Relaxed point defects in LaThAl4 (P6/mmm)

Each is one defect in a periodic cell, named by the atoms that it adds and removes. Nearby atoms may have rearranged, and its site needn't be the most stable one. Unless it was free, the lattice is the bulk crystal's, which may come from another functional.

One interstitial H atom (Al12HLa3Th3), relaxed in r2SCAN with the lattice free:
19
Lattice="-6.635 -3.8307 0 6.635 -3.8307 0 0 0 8.6527" pbc="T T T"
Al -0.003 -5.162 2.22
Al -0.001 -2.609 2.211
Al 4.422 -2.609 2.211
Al -2.211 -1.331 2.22
Al 2.211 -1.334 2.22
Al -4.424 -2.609 2.335
Th -2.186 -3.901 4.331
Th 2.211 -3.856 4.331
Th -0.027 -0.07 4.331
Al -0.021 -5.151 6.388
Al -4.424 -2.609 6.392
Al -0.001 -2.609 6.441
Al 4.422 -2.609 6.441
Al 2.211 -1.356 6.388
Al -2.192 -1.32 6.388
H -4.424 -2.609 8.234
La -6.587 -3.858 8.644
La -2.262 -3.858 8.644
La 2.211 -3.943 8.644
